Relaxed surfaces of CuNbTi6N8 (Fm-3m)

Miller indices refer to the conventional cell with roughly a = 8.5 Å. A slab's termination, or an adsorbate's site, needn't be the most stable one. Unless it was free, the lattice is the bulk crystal's, which may come from another functional.

A (100) slab (3 Cu, 24 N, 3 Nb and 18 Ti atoms), relaxed in r2SCAN with the first 16 atoms held:
48
Lattice="6.0344 0 0 0 6.0344 0 0 0 25.4688" pbc="T T F"
Nb 0 0 11.657
Ti 3.017 0 11.657
N 1.493 1.493 11.657
N 4.541 1.493 11.657
Ti 0 3.017 11.657
Cu 3.017 3.017 11.657
N 1.493 4.541 11.657
N 4.541 4.541 11.657
N 0 0 13.769
N 3.017 0 13.79
Ti 1.509 1.509 13.79
Ti 4.526 1.509 13.79
N 0 3.017 13.79
N 3.017 3.017 13.812
Ti 1.509 4.526 13.79
Ti 4.526 4.526 13.79
Cu 0 0 7.164
N 1.548 1.548 7.382
N 4.486 1.548 7.382
N 1.548 4.486 7.382
N 4.486 4.486 7.382
Ti 3.017 0 7.539
Ti 0 3.017 7.539
Nb 3.017 3.017 7.476
N 3.017 3.017 9.409
N 0 0 9.488
N 3.017 0 9.513
N 0 3.017 9.513
Ti 1.447 1.447 9.559
Ti 4.588 1.447 9.559
Ti 1.447 4.588 9.559
Ti 4.588 4.588 9.559
Ti 3.017 0 15.893
N 1.5 1.5 15.913
N 4.535 1.5 15.913
Ti 0 3.017 15.893
Nb 3.017 3.017 15.94
N 1.5 4.535 15.913
N 4.535 4.535 15.913
Cu 0 0 16.252
Ti 1.512 1.512 17.907
Ti 4.522 1.512 17.907
Ti 1.512 4.522 17.907
Ti 4.522 4.522 17.907
N 3.017 0 18.022
N 0 3.017 18.022
N 3.017 3.017 18.172
N 0 0 18.266
